Relaxed point defects in InSb (P63mc)

Each is one defect in a periodic cell, named by the atoms that it adds and removes. Nearby atoms may have rearranged, and its site needn't be the most stable one. Unless it was free, the lattice is the bulk crystal's, which may come from another functional.

One interstitial H atom (HIn24Sb24, charge +1), loosely relaxed in r2SCAN+rVV10:
49
Lattice="9.195 0 -7.574 -4.5975 7.9631 -7.574 4.5975 7.9631 7.574" pbc="T T T"
In 4.672 5.355 -11.326
Sb 2.274 9.307 -8.552
Sb 4.536 5.319 -8.506
Sb 6.848 9.266 -8.497
H 7.827 2.09 -7.93
In 2.239 6.664 -7.567
In -0.023 10.596 -7.569
In 4.555 10.61 -7.565
In 6.809 6.623 -7.5
In 9.116 10.611 -7.55
In 6.852 14.501 -7.496
Sb 4.638 2.729 -4.73
Sb -2.248 6.687 -4.706
Sb 2.362 6.707 -4.74
Sb 6.946 6.686 -4.69
Sb 0.051 10.666 -4.738
Sb 4.634 10.668 -4.737
Sb 9.214 10.676 -4.728
Sb 6.949 14.628 -4.693
Sb 9.264 2.711 -4.65
In 2.365 1.37 -3.804
In 6.924 1.366 -3.812
In 0.082 5.372 -3.808
In 4.647 5.377 -3.754
In 2.352 9.352 -3.764
In 6.928 9.35 -3.766
In 4.645 13.308 -3.755
In 9.259 5.384 -3.74
In -2.209 9.334 -3.742
Sb 2.312 1.245 -0.976
Sb -0.064 5.394 -0.977
Sb 11.128 9.14 -1.034
Sb -0.051 13.257 -0.957
Sb 4.526 5.295 -0.933
Sb 9.134 5.306 -0.92
Sb 2.234 9.325 -0.937
Sb 6.761 9.26 -0.942
Sb 4.556 13.276 -0.927
In 6.82 6.61 0.032
In 2.253 6.676 0.002
In 4.51 10.626 0.036
In 8.978 10.652 0.041
In 2.234 14.532 0.054
In 0.403 2.903 0.16
Sb 2.345 6.677 2.829
Sb 6.947 6.674 2.852
Sb 4.652 10.671 2.869
In 2.343 9.347 3.714
In 4.651 5.359 3.787

One interstitial Al atom (AlIn48Sb48, charge +1), relaxed in r2SCAN+rVV10:
97
Lattice="0 0 15.1479 13.7925 7.9631 0 0 15.9262 0" pbc="T T T"
In 2.304 6.66 0
In 4.611 10.58 0
In 11.471 14.622 0.001
Al 13.788 23.884 1.367
Sb 0.006 2.661 2.805
Sb 4.616 2.668 2.818
Sb 2.309 6.646 2.822
Sb 11.485 6.634 2.822
Sb 6.903 6.655 2.821
Sb 0.006 10.594 2.818
Sb 4.595 10.618 2.824
Sb 9.174 10.638 2.819
Sb 2.307 14.602 2.803
Sb 6.909 14.608 2.82
Sb 11.492 14.596 2.826
Sb 9.21 18.577 2.819
In 2.329 1.349 3.803
In 0.002 5.349 3.803
In 4.599 5.317 3.777
In 9.149 5.284 3.807
In 2.299 9.29 3.794
In 6.885 9.299 3.79
In 11.448 9.317 3.8
In 4.631 13.258 3.802
In 9.189 13.279 3.795
In 11.493 17.244 3.787
In 6.899 17.257 3.779
In 13.788 21.19 3.799
Sb 4.581 5.296 6.604
Sb 2.284 9.284 6.616
Sb 6.893 9.281 6.613
Sb 11.483 9.281 6.623
Sb 4.59 13.261 6.625
Sb 9.184 13.257 6.617
Sb 13.781 13.266 6.626
Sb 2.286 17.244 6.627
Sb 6.88 17.242 6.605
Sb 11.486 17.251 6.611
Sb 9.178 21.223 6.628
Sb 13.781 21.226 6.624
In 2.299 6.632 7.567
In 6.875 6.629 7.564
In 4.594 10.599 7.563
In 9.19 10.608 7.585
In 13.785 10.614 7.578
In 2.295 14.588 7.577
In 6.897 14.595 7.567
In 11.479 14.599 7.562
In 4.594 18.575 7.575
In 9.183 18.561 7.564
In 13.785 18.573 7.585
In 11.483 22.551 7.574
Sb 0.008 2.663 10.412
Sb 4.612 2.664 10.406
Sb 6.894 6.647 10.392
Sb 11.503 6.641 10.408
Sb 2.32 6.65 10.393
Sb 0.012 10.631 10.418
Sb 4.61 10.611 10.389
Sb 9.212 10.621 10.418
Sb 2.311 14.602 10.411
Sb 6.918 14.612 10.393
Sb 11.495 14.614 10.389
Sb 9.205 18.573 10.391
In 2.305 1.333 11.347
In 0.002 5.332 11.316
In 9.182 5.304 11.31
In 4.617 13.266 11.315
In 4.598 5.314 11.36
In 2.303 9.296 11.354
In 6.899 9.293 11.352
In 11.501 9.288 11.37
In 0 13.284 11.371
In 9.2 13.277 11.353
In 6.899 17.257 11.358
In 11.496 17.258 11.354
Sb 4.679 13.209 14.144
Sb 13.78 13.366 14.145
Sb 9.092 21.174 14.139
Sb 4.568 5.296 14.189
Sb 2.296 9.3 14.181
Sb 6.9 9.268 14.18
Sb 11.505 9.268 14.219
Sb 9.206 13.257 14.18
Sb 2.289 17.245 14.195
Sb 6.873 17.229 14.187
Sb 11.479 17.264 14.182
Sb 13.781 21.252 14.22
In 0.01 2.771 15.077
In 6.86 6.628 15.145
In 9.194 10.606 15.141
In 2.41 14.542 15.075
In 6.927 14.585 15.146
In 9.172 18.549 15.144
In 4.597 18.575 15.142
In 13.788 18.579 15.14
In 11.368 22.486 15.098

One interstitial Cu atom (CuIn24Sb24, charge -1), loosely relaxed in r2SCAN+rVV10:
49
Lattice="9.195 0 -7.574 -4.5975 7.9631 -7.574 4.5975 7.9631 7.574" pbc="T T T"
In 2.409 9.268 -11.376
In 4.805 5.34 -11.304
Sb 4.48 5.261 -8.499
Sb 2.362 9.183 -8.547
Sb 6.908 9.3 -8.501
In 6.797 14.368 -7.698
In 2.07 6.487 -7.636
In 6.746 6.646 -7.581
In 0.079 10.566 -7.618
In 4.589 10.598 -7.547
In -3.543 7.267 -7.037
Cu 8.195 0.533 -6.167
Sb 9.394 2.573 -4.845
Sb 4.712 2.662 -4.75
Sb 2.415 6.648 -4.793
Sb 6.994 6.669 -4.763
Sb 0.135 10.604 -4.776
Sb 7.04 14.49 -4.796
Sb -2.075 6.582 -4.726
Sb 9.335 10.629 -4.699
Sb 4.703 10.671 -4.713
In 9.239 5.227 -3.847
In 4.708 5.329 -3.819
In -2.119 9.224 -3.754
In 2.431 9.287 -3.775
In 7.014 9.323 -3.784
In 0.138 13.265 -3.836
In 0.219 5.255 -3.742
In 4.723 13.296 -3.591
Sb 2.414 1.252 -1.037
Sb 9.009 5.247 -1.027
Sb 4.534 5.267 -0.984
Sb -0.033 13.124 -1.025
Sb -0.096 5.387 -0.942
Sb 2.374 9.249 -0.938
Sb 11.54 9.206 -0.919
Sb 6.885 9.308 -0.95
Sb 4.162 13.448 -0.82
In 0.153 2.693 -0.154
In 4.618 10.774 -0.073
In 2.252 6.601 0.02
In 6.777 6.647 -0.013
In 0.059 10.518 0.042
In 9.232 10.557 -0.008
Sb 7.044 6.598 2.791
Sb 4.716 10.603 2.787
Sb 2.375 6.583 2.852
In 7.008 9.264 3.716
In 2.44 9.254 3.781

One interstitial Cu atom (CuIn48Sb48, charge +1), relaxed in r2SCAN+rVV10:
97
Lattice="0 0 15.1479 13.7925 7.9631 0 0 15.9262 0" pbc="T T T"
In 11.476 22.547 -0.001
Cu 1.56 0.9 1.467
Sb 0.002 2.617 2.837
Sb 4.617 2.666 2.835
Sb 2.338 6.656 2.819
Sb 6.906 6.653 2.825
Sb 0.014 10.621 2.823
Sb 4.596 10.63 2.824
Sb 9.207 10.621 2.821
Sb 2.271 14.619 2.841
Sb 6.936 14.62 2.817
Sb 11.506 14.589 2.826
Sb 9.217 18.573 2.825
Sb 11.465 22.54 2.822
In 0.037 5.337 3.748
In 4.64 13.291 3.746
In 4.614 5.32 3.79
In 2.296 9.303 3.798
In 6.895 9.304 3.784
In 11.468 9.251 3.781
In 9.203 13.26 3.796
In 11.507 17.245 3.786
In 6.912 17.263 3.789
In 9.166 21.216 3.792
In 13.749 21.232 3.783
In 2.37 1.373 3.97
Sb 4.586 5.299 6.617
Sb 2.284 9.275 6.622
Sb 6.88 9.277 6.611
Sb 11.467 9.269 6.608
Sb 4.586 13.26 6.579
Sb 9.178 13.259 6.621
Sb 13.781 13.259 6.581
Sb 6.887 17.24 6.616
Sb 11.479 17.238 6.613
Sb 9.177 21.219 6.617
Sb 13.767 21.212 6.608
Sb 2.28 17.237 6.746
In 2.287 6.618 7.566
In 6.889 6.628 7.571
In 4.59 10.61 7.56
In 9.179 10.605 7.567
In 13.738 10.629 7.57
In 2.289 14.535 7.569
In 6.879 14.588 7.566
In 11.49 14.585 7.559
In 4.623 18.588 7.599
In 9.19 18.568 7.571
In 13.779 18.562 7.57
In 11.48 22.545 7.568
Sb 4.609 2.66 10.434
Sb 2.302 6.638 10.398
Sb 6.896 6.638 10.4
Sb 4.6 10.627 10.395
Sb 9.193 10.613 10.397
Sb 13.75 10.635 10.404
Sb 2.292 14.552 10.403
Sb 6.898 14.595 10.397
Sb 11.504 14.594 10.394
Sb 9.2 18.575 10.4
Sb 13.79 18.577 10.399
Sb 11.479 22.55 10.397
In 2.261 1.306 11.225
In 2.294 9.293 11.342
In 6.885 9.29 11.349
In 9.194 13.266 11.34
In 11.488 17.244 11.35
In 0.001 5.32 11.37
In 4.591 5.322 11.362
In 9.175 5.296 11.355
In 11.465 9.268 11.354
In 4.603 13.269 11.37
In 6.904 17.24 11.36
In 13.759 21.221 11.359
Sb 2.318 1.339 14.119
Sb 4.596 5.31 14.189
Sb 9.18 5.3 14.183
Sb 2.283 9.285 14.172
Sb 6.878 9.283 14.179
Sb 11.461 9.268 14.184
Sb 4.614 13.259 14.204
Sb 9.186 13.257 14.17
Sb 13.789 13.294 14.203
Sb 6.898 17.249 14.188
Sb 11.479 17.242 14.18
Sb 13.76 21.212 14.188
In 2.315 6.643 15.142
In 6.898 6.637 15.144
In 4.583 10.595 15.144
In 9.174 10.613 15.14
In 13.746 10.635 15.087
In 2.291 14.55 15.091
In 6.915 14.604 15.14
In 11.469 14.596 15.146
In 4.614 18.586 15.138
In 9.198 18.579 15.144
In 13.782 18.557 15.144

One interstitial Mg atom (In48MgSb48, charge +2), relaxed in r2SCAN+rVV10:
97
Lattice="0 0 15.1479 13.7925 7.9631 0 0 15.9262 0" pbc="T T T"
Mg 0.032 0.033 1.374
Sb 0.014 2.648 2.83
Sb 4.632 2.675 2.818
Sb 2.336 6.641 2.817
Sb 6.9 6.666 2.82
Sb 11.524 6.653 2.829
Sb 0.012 10.6 2.818
Sb 4.592 10.618 2.82
Sb 9.185 10.637 2.818
Sb 2.292 14.62 2.825
Sb 6.917 14.63 2.818
Sb 11.487 14.598 2.82
Sb 9.221 18.574 2.819
In 2.358 1.367 3.834
In 4.617 5.313 3.804
In 9.142 5.283 3.786
In 0.011 5.385 3.792
In 2.298 9.288 3.799
In 6.892 9.312 3.801
In 11.449 9.326 3.832
In 0.005 13.219 3.833
In 4.66 13.254 3.789
In 9.188 13.275 3.801
In 11.506 17.247 3.8
In 6.908 17.272 3.804
Sb 4.592 5.294 6.623
Sb 2.282 9.283 6.619
Sb 6.886 9.287 6.62
Sb 11.478 9.285 6.646
Sb 4.579 13.27 6.609
Sb 9.182 13.258 6.62
Sb 13.784 13.256 6.612
Sb 2.29 17.246 6.646
Sb 11.485 17.244 6.619
Sb 6.883 17.252 6.623
Sb 9.194 21.232 6.609
Sb 13.783 21.22 6.647
In 2.3 6.63 7.558
In 6.892 6.631 7.561
In 4.587 10.609 7.559
In 9.179 10.613 7.593
In 13.784 10.612 7.579
In 2.293 14.59 7.581
In 6.893 14.596 7.557
In 11.483 14.591 7.559
In 4.595 18.575 7.594
In 9.191 18.574 7.562
In 13.784 18.562 7.59
In 11.488 22.554 7.577
Sb 0.01 2.664 10.409
Sb 4.602 2.658 10.422
Sb 6.908 6.645 10.389
Sb 11.509 6.646 10.407
Sb 2.32 6.65 10.386
Sb 0.009 10.626 10.418
Sb 4.609 10.622 10.387
Sb 9.21 10.619 10.422
Sb 2.309 14.605 10.41
Sb 6.918 14.61 10.386
Sb 11.501 14.609 10.388
Sb 9.207 18.587 10.39
In 0.009 5.327 11.307
In 4.604 5.317 11.34
In 9.197 5.313 11.318
In 2.307 9.297 11.343
In 6.895 9.292 11.342
In 4.614 13.276 11.309
In 9.202 13.278 11.343
In 6.904 17.257 11.339
In 11.492 17.256 11.343
In 2.292 1.327 11.354
In 11.506 9.292 11.355
In 0.004 13.28 11.35
Sb 4.676 13.22 14.147
Sb 13.787 13.372 14.145
Sb 2.258 1.304 14.212
Sb 4.58 5.287 14.17
Sb 9.11 5.26 14.154
Sb 2.278 9.299 14.173
Sb 6.885 9.275 14.172
Sb 11.505 9.27 14.209
Sb 9.193 13.243 14.172
Sb 6.871 17.244 14.169
Sb 11.473 17.25 14.172
Sb 13.781 21.24 14.204
In 6.858 6.636 15.143
In 2.328 6.655 15.14
In 4.589 10.581 15.143
In 9.181 10.597 15.143
In 13.781 10.76 15.079
In 2.407 14.515 15.078
In 6.93 14.606 15.14
In 11.456 14.607 15.143
In 9.176 18.546 15.142
In 4.585 18.568 15.143
In 13.772 18.566 15.143
In 11.383 22.488 15.089

One interstitial Mg atom (In48MgSb48, charge +1, atomic moments summing to 0.4 μB), relaxed in r2SCAN+rVV10:
97
Lattice="0 0 15.1479 13.7925 7.9631 0 0 15.9262 0" pbc="T T T"
Mg 13.782 7.959 1.231
Sb 4.603 2.663 2.813
Sb 2.291 6.637 2.811
Sb 6.885 6.649 2.807
Sb 11.479 6.632 2.807
Sb 4.582 10.606 2.81
Sb 9.164 10.633 2.808
Sb 13.785 10.595 2.792
Sb 2.271 14.608 2.792
Sb 6.888 14.6 2.809
Sb 11.472 14.594 2.813
Sb 9.196 18.569 2.805
Sb 13.785 18.553 2.809
In 2.318 1.343 3.799
In 4.585 5.313 3.766
In 9.144 5.283 3.78
In 2.284 9.28 3.782
In 6.875 9.292 3.776
In 11.436 9.306 3.789
In 4.598 13.252 3.774
In 9.171 13.273 3.782
In 13.772 13.288 3.775
In 6.888 17.25 3.766
In 11.479 17.24 3.774
In 13.771 21.185 3.79
Sb 2.294 1.323 6.621
Sb 0.005 5.311 6.605
Sb 4.595 5.303 6.592
Sb 9.195 5.308 6.607
Sb 2.295 9.295 6.604
Sb 6.905 9.291 6.598
Sb 11.498 9.29 6.612
Sb 0.003 13.274 6.613
Sb 4.603 13.273 6.604
Sb 9.198 13.263 6.604
Sb 6.891 17.253 6.592
Sb 11.5 17.259 6.597
In 2.311 6.641 7.547
In 6.89 6.636 7.542
In 4.606 10.612 7.542
In 6.91 14.603 7.546
In 11.496 14.605 7.54
In 9.196 18.571 7.542
In 0.003 2.662 7.565
In 0.004 10.621 7.569
In 9.202 10.614 7.57
In 2.31 14.593 7.565
In 4.603 18.581 7.559
In 11.497 22.561 7.559
Sb 4.593 2.656 10.393
Sb 2.303 6.647 10.373
Sb 6.874 6.642 10.369
Sb 11.485 6.636 10.393
Sb 4.598 10.605 10.368
Sb 9.202 10.615 10.403
Sb 13.785 10.623 10.399
Sb 2.296 14.597 10.399
Sb 6.904 14.606 10.372
Sb 11.479 14.613 10.367
Sb 9.188 18.567 10.37
Sb 13.79 18.595 10.402
In 2.287 1.326 11.337
In 4.582 5.308 11.34
In 9.163 5.298 11.282
In 2.291 9.293 11.332
In 6.89 9.288 11.332
In 4.605 13.259 11.292
In 9.188 13.273 11.331
In 13.779 13.293 11.293
In 6.885 17.251 11.339
In 11.485 17.257 11.333
In 11.492 9.28 11.36
In 13.778 21.247 11.359
Sb 9.081 5.243 14.111
Sb 4.711 13.203 14.123
Sb 13.79 13.402 14.123
Sb 4.571 5.302 14.17
Sb 2.308 9.322 14.16
Sb 6.926 9.276 14.16
Sb 11.538 9.267 14.211
Sb 0.003 13.319 14.21
Sb 9.229 13.263 14.159
Sb 2.288 17.245 14.187
Sb 6.878 17.232 14.168
Sb 11.496 17.285 14.162
In 0.027 2.818 15.065
In 6.86 6.638 15.131
In 2.319 6.683 15.137
In 0.011 10.638 15.133
In 4.634 10.576 15.137
In 9.222 10.613 15.132
In 2.455 14.535 15.066
In 6.951 14.589 15.137
In 11.478 14.646 15.139
In 9.179 18.545 15.131
In 4.602 18.58 15.138
In 11.345 22.472 15.08

One interstitial Zn atom (In48Sb48Zn, charge +2), relaxed in r2SCAN+rVV10:
97
Lattice="0 0 15.1479 13.7925 7.9631 0 0 15.9262 0" pbc="T T T"
In 11.447 6.612 0.004
In 2.296 6.668 0.002
In 6.923 14.586 0.001
Zn 2.147 17.136 1.512
Sb 0.062 2.615 2.822
Sb 4.552 2.63 2.805
Sb 6.898 6.641 2.822
Sb 11.446 6.614 2.821
Sb 2.321 6.686 2.818
Sb 0.012 10.63 2.819
Sb 4.604 10.637 2.819
Sb 9.212 10.624 2.819
Sb 6.949 14.6 2.817
Sb 11.514 14.593 2.819
Sb 2.295 14.66 2.829
Sb 9.2 18.582 2.822
In 0.04 5.337 3.744
In 4.644 13.295 3.746
In 4.583 5.321 3.754
In 9.154 5.289 3.812
In 2.302 9.328 3.807
In 6.897 9.299 3.783
In 11.484 9.254 3.754
In 9.225 13.261 3.805
In 6.895 17.244 3.756
In 11.498 17.252 3.782
In 13.743 21.247 3.755
In 2.348 1.36 4.189
Sb 4.579 5.312 6.584
Sb 9.176 5.302 6.63
Sb 2.279 9.283 6.626
Sb 6.876 9.282 6.607
Sb 11.464 9.276 6.583
Sb 4.593 13.263 6.577
Sb 9.178 13.261 6.625
Sb 13.778 13.274 6.574
Sb 6.889 17.241 6.586
Sb 11.474 17.245 6.607
Sb 13.761 21.218 6.584
Sb 2.281 1.318 6.938
In 4.673 2.699 7.594
In 2.286 6.623 7.558
In 6.879 6.634 7.561
In 11.486 6.633 7.56
In 4.587 10.614 7.557
In 9.175 10.604 7.562
In 13.689 10.661 7.591
In 2.285 14.487 7.588
In 6.881 14.597 7.559
In 11.484 14.595 7.556
In 9.185 18.572 7.561
In 13.77 18.57 7.563
Sb 4.665 2.695 10.435
Sb 2.307 6.65 10.386
Sb 6.897 6.645 10.389
Sb 11.489 6.638 10.389
Sb 0.004 10.628 10.392
Sb 4.613 10.631 10.387
Sb 9.204 10.62 10.391
Sb 13.735 10.657 10.428
Sb 2.297 14.529 10.426
Sb 6.908 14.606 10.387
Sb 11.509 14.608 10.387
Sb 9.203 18.579 10.389
In 2.297 1.328 11.049
In 9.18 5.304 11.328
In 2.304 9.307 11.325
In 6.897 9.295 11.338
In 9.205 13.274 11.325
In 11.496 17.257 11.338
In 0.008 5.35 11.368
In 4.591 5.351 11.369
In 11.46 9.267 11.369
In 4.631 13.267 11.366
In 6.927 17.236 11.371
In 13.748 21.223 11.372
Sb 2.266 1.308 14.019
Sb 4.576 5.334 14.197
Sb 9.166 5.296 14.156
Sb 2.271 9.296 14.155
Sb 6.865 9.273 14.17
Sb 11.431 9.257 14.197
Sb 4.635 13.243 14.196
Sb 9.184 13.251 14.154
Sb 13.783 13.319 14.197
Sb 6.904 17.23 14.199
Sb 11.459 17.241 14.168
Sb 13.726 21.199 14.2
In 4.602 2.66 15.05
In 13.716 10.65 15.039
In 2.288 14.509 15.038
In 6.901 6.632 15.145
In 4.575 10.583 15.143
In 9.146 10.617 15.142
In 11.452 14.6 15.141
In 13.765 18.538 15.144
In 9.193 18.592 15.145

One interstitial Zn atom (In48Sb48Zn), relaxed in r2SCAN+rVV10:
97
Lattice="0 0 15.1479 13.7925 7.9631 0 0 15.9262 0" pbc="T T T"
Zn 0 0.001 1.412
Sb 0 2.68 2.81
Sb 4.6 2.658 2.823
Sb 6.901 6.641 2.817
Sb 11.477 6.628 2.82
Sb 2.299 6.654 2.82
Sb 0.01 10.604 2.818
Sb 4.61 10.615 2.819
Sb 9.183 10.636 2.818
Sb 2.324 14.587 2.811
Sb 6.912 14.594 2.818
Sb 11.498 14.61 2.822
Sb 9.198 18.583 2.815
In 2.295 1.329 3.785
In 4.588 5.316 3.762
In 9.166 5.295 3.804
In 2.307 9.296 3.785
In 6.891 9.285 3.777
In 11.466 9.303 3.779
In 4.622 13.255 3.803
In 9.2 13.283 3.785
In 13.789 13.303 3.803
In 6.894 17.247 3.764
In 11.485 17.257 3.772
In 13.788 21.214 3.778
Sb 4.588 5.306 6.596
Sb 2.295 9.287 6.613
Sb 6.896 9.283 6.607
Sb 11.491 9.285 6.61
Sb 4.607 13.258 6.631
Sb 9.194 13.267 6.613
Sb 13.787 13.281 6.63
Sb 2.291 17.245 6.617
Sb 6.89 17.244 6.597
Sb 11.487 17.253 6.602
Sb 9.179 21.223 6.63
Sb 13.789 21.23 6.611
In -0.001 2.659 7.568
In 2.306 6.636 7.575
In 6.883 6.633 7.57
In 4.602 10.602 7.573
In 9.195 10.613 7.567
In 2.306 14.589 7.569
In 6.904 14.6 7.575
In 11.487 14.606 7.572
In 4.602 18.581 7.553
In 9.189 18.565 7.57
In 13.79 18.575 7.567
In 11.488 22.554 7.565
Sb 0.006 2.668 10.4
Sb 4.617 2.666 10.384
Sb 2.315 6.644 10.401
Sb 6.893 6.646 10.398
Sb 11.495 6.639 10.397
Sb 0.013 10.621 10.398
Sb 4.609 10.613 10.398
Sb 9.204 10.629 10.398
Sb 2.313 14.599 10.401
Sb 6.911 14.611 10.401
Sb 11.496 14.614 10.398
Sb 9.204 18.576 10.398
In 2.308 1.336 11.323
In 9.18 5.305 11.333
In 11.492 9.292 11.347
In 4.61 13.266 11.343
In 13.79 13.29 11.342
In 13.789 21.238 11.345
In 4.596 5.31 11.364
In 2.302 9.293 11.355
In 6.901 9.295 11.354
In 9.196 13.278 11.355
In 6.895 17.258 11.361
In 11.498 17.26 11.357
Sb 4.575 5.308 14.193
Sb 9.155 5.284 14.158
Sb 2.304 9.29 14.182
Sb 6.9 9.277 14.181
Sb 11.482 9.284 14.179
Sb 4.614 13.242 14.17
Sb 9.199 13.272 14.181
Sb 13.775 13.296 14.169
Sb 6.888 17.232 14.189
Sb 2.325 17.265 14.156
Sb 11.485 17.259 14.184
Sb 13.783 21.223 14.178
In 0.016 2.666 15.101
In 2.283 6.643 15.142
In 6.885 6.628 15.136
In 0.006 10.608 15.135
In 4.612 10.601 15.14
In 9.193 10.621 15.135
In 2.319 14.599 15.101
In 6.9 14.578 15.142
In 11.488 14.613 15.141
In 4.615 18.586 15.142
In 9.184 18.571 15.136
In 11.457 22.536 15.114

One interstitial Zn atom (In48Sb48Zn, charge +1, atomic moments summing to 0.5 μB), relaxed in r2SCAN+rVV10:
97
Lattice="0 0 15.1479 13.7925 7.9631 0 0 15.9262 0" pbc="T T T"
Zn 13.782 23.876 1.669
Sb 0.001 2.627 2.828
Sb 4.62 2.666 2.814
Sb 2.307 6.632 2.817
Sb 6.885 6.655 2.816
Sb -0.001 10.588 2.813
Sb 4.583 10.602 2.818
Sb 9.171 10.629 2.813
Sb 2.275 14.613 2.826
Sb 6.899 14.607 2.816
Sb 11.473 14.593 2.819
Sb 9.205 18.562 2.816
Sb 11.489 22.555 2.842
In 2.345 1.357 3.836
In 4.596 5.309 3.788
In 9.128 5.272 3.79
In 2.286 9.277 3.795
In 6.882 9.298 3.794
In 11.434 9.309 3.829
In 4.626 13.243 3.785
In 9.177 13.268 3.797
In 13.78 13.312 3.785
In 11.491 17.24 3.794
In 6.895 17.253 3.788
In 13.779 21.172 3.83
Sb 0.003 5.301 6.612
Sb 4.602 5.304 6.613
Sb 2.3 9.282 6.618
Sb 6.897 9.287 6.617
Sb 11.49 9.287 6.645
Sb 0.003 13.26 6.646
Sb 4.599 13.267 6.612
Sb 9.195 13.266 6.619
Sb 6.899 17.249 6.613
Sb 11.497 17.245 6.617
Sb 9.196 21.228 6.615
Sb 2.306 17.25 6.65
In 0.004 2.656 7.579
In 2.309 6.629 7.569
In 6.9 6.633 7.57
In 0.006 10.599 7.582
In 4.601 10.612 7.569
In 9.189 10.618 7.583
In 2.311 14.589 7.58
In 6.903 14.599 7.57
In 11.499 14.592 7.569
In 4.617 18.583 7.58
In 9.202 18.571 7.57
In 11.494 22.553 7.577
Sb -0.001 2.654 10.407
Sb 2.298 6.629 10.398
Sb 6.896 6.633 10.4
Sb -0.001 10.608 10.41
Sb 4.594 10.613 10.398
Sb 9.19 10.615 10.41
Sb 2.301 14.59 10.408
Sb 6.894 14.596 10.399
Sb 11.494 14.592 10.399
Sb 4.607 18.582 10.406
Sb 9.196 18.575 10.4
Sb 11.487 22.555 10.406
In 6.884 9.284 11.349
In 11.486 9.283 11.346
In 9.188 13.269 11.349
In 2.298 17.25 11.334
In 11.485 17.243 11.35
In 13.783 21.228 11.346
In 4.592 5.307 11.352
In 2.294 9.281 11.35
In 4.596 13.262 11.352
In 13.786 13.269 11.353
In 6.894 17.246 11.352
In 9.183 21.225 11.35
Sb -0.001 5.327 14.186
Sb 4.595 5.305 14.181
Sb 2.301 9.285 14.179
Sb 6.898 9.281 14.178
Sb 11.486 9.286 14.183
Sb 4.624 13.245 14.184
Sb 0.001 13.259 14.184
Sb 9.2 13.267 14.178
Sb 6.896 17.241 14.181
Sb 11.494 17.246 14.179
Sb 2.316 17.255 14.17
Sb 9.171 21.211 14.182
In 0.012 2.663 15.099
In 2.309 6.637 15.137
In 6.891 6.634 15.136
In 0.005 10.602 15.132
In 4.605 10.594 15.139
In 9.19 10.618 15.132
In 2.327 14.588 15.097
In 6.912 14.592 15.137
In 11.489 14.6 15.14
In 4.615 18.583 15.134
In 9.198 18.559 15.136
In 11.476 22.542 15.111

One interstitial P atom (In24PSb24, charge -3), loosely relaxed in r2SCAN+rVV10:
49
Lattice="9.195 0 -7.574 -4.5975 7.9631 -7.574 4.5975 7.9631 7.574" pbc="T T T"
P 4.44 7.894 -13.541
In 2.648 9.113 -11.658
In 4.557 5.687 -11.623
Sb 4.558 5.363 -8.691
Sb 2.379 9.238 -8.706
Sb 6.872 9.259 -8.537
In 4.558 2.744 -7.66
In 2.228 6.587 -7.651
In 0.118 10.577 -7.669
In 6.907 6.566 -7.639
In 9.17 10.561 -7.603
In 4.56 10.666 -7.631
In 9.183 2.244 -7.381
In -2.698 6.814 -7.375
In 7.086 14.718 -7.289
Sb 4.84 2.639 -4.83
Sb 2.504 6.589 -4.8
Sb 7.04 6.743 -4.777
Sb 0.074 10.613 -4.818
Sb 4.589 10.598 -4.763
Sb 9.256 10.835 -4.786
Sb 9.366 2.983 -4.622
Sb -1.992 6.612 -4.616
Sb 6.439 14.372 -4.512
In 2.506 1.349 -3.865
In 4.82 5.299 -3.821
In 2.351 9.229 -3.822
In -2.253 9.312 -3.825
In 6.99 9.414 -3.823
In 9.358 5.587 -3.653
In 0.284 5.328 -3.635
In 4.259 13.072 -3.471
Sb 11.389 9.297 -1.054
Sb -0.088 13.178 -1.058
Sb 2.395 1.355 -1.048
Sb 4.616 5.314 -0.979
Sb 2.273 9.226 -0.98
Sb 6.856 9.314 -0.97
Sb -0.004 5.064 -0.839
Sb 9.33 5.433 -0.846
Sb 4.324 13.312 -0.699
In 2.221 6.562 -0.026
In 6.927 6.621 -0.023
In 4.543 10.607 0.021
Sb 6.866 6.639 2.82
Sb 2.382 6.852 2.783
Sb 4.773 10.679 2.842
In 4.57 5.33 3.703
In 2.387 9.515 3.733

One interstitial P atom (In24PSb24, charge -1), loosely relaxed in r2SCAN+rVV10:
49
Lattice="9.195 0 -7.574 -4.5975 7.9631 -7.574 4.5975 7.9631 7.574" pbc="T T T"
P 4.388 9.251 -12.997
In 4.613 5.524 -11.357
Sb 2.198 9.248 -8.64
Sb 4.528 5.349 -8.513
Sb 6.842 9.283 -8.415
In 8.73 2.283 -7.748
In 2.188 6.619 -7.569
In 6.871 6.59 -7.529
In -2.372 6.707 -7.515
In 4.445 10.515 -7.537
In -0.063 10.607 -7.529
In 9.119 10.664 -7.542
In 6.785 14.496 -7.542
Sb 10.444 3.339 -5.138
Sb 4.674 2.776 -4.763
Sb 2.267 6.661 -4.712
Sb 6.967 6.712 -4.69
Sb -2.286 6.899 -4.681
Sb 4.747 10.573 -4.715
Sb 0.431 10.72 -4.721
Sb 9.318 10.812 -4.734
Sb 6.765 14.559 -4.717
In 6.949 1.357 -3.945
In 4.627 5.424 -3.777
In 7.11 9.372 -3.759
In 2.443 1.404 -3.741
In 9.205 5.321 -3.662
In -0.076 5.421 -3.699
In 2.547 9.252 -3.661
In 4.54 13.201 -3.745
In -1.883 9.533 -3.594
Sb 11.046 9.066 -1.213
Sb 2.184 1.383 -0.944
Sb -0.12 5.096 -0.864
Sb 9.066 5.214 -0.868
Sb 4.507 5.303 -0.933
Sb 2.174 9.184 -0.861
Sb 6.761 9.307 -0.945
Sb 4.472 13.235 -0.911
Sb -0.044 13.309 -0.95
In 6.802 6.644 0.012
In 9.044 10.648 -0.003
In 2.161 6.483 0.107
In 4.445 10.577 0.053
Sb 6.954 6.739 2.834
Sb 2.321 6.741 2.91
Sb 4.758 10.754 2.861
In 2.428 9.428 3.624
In 4.67 5.423 3.78
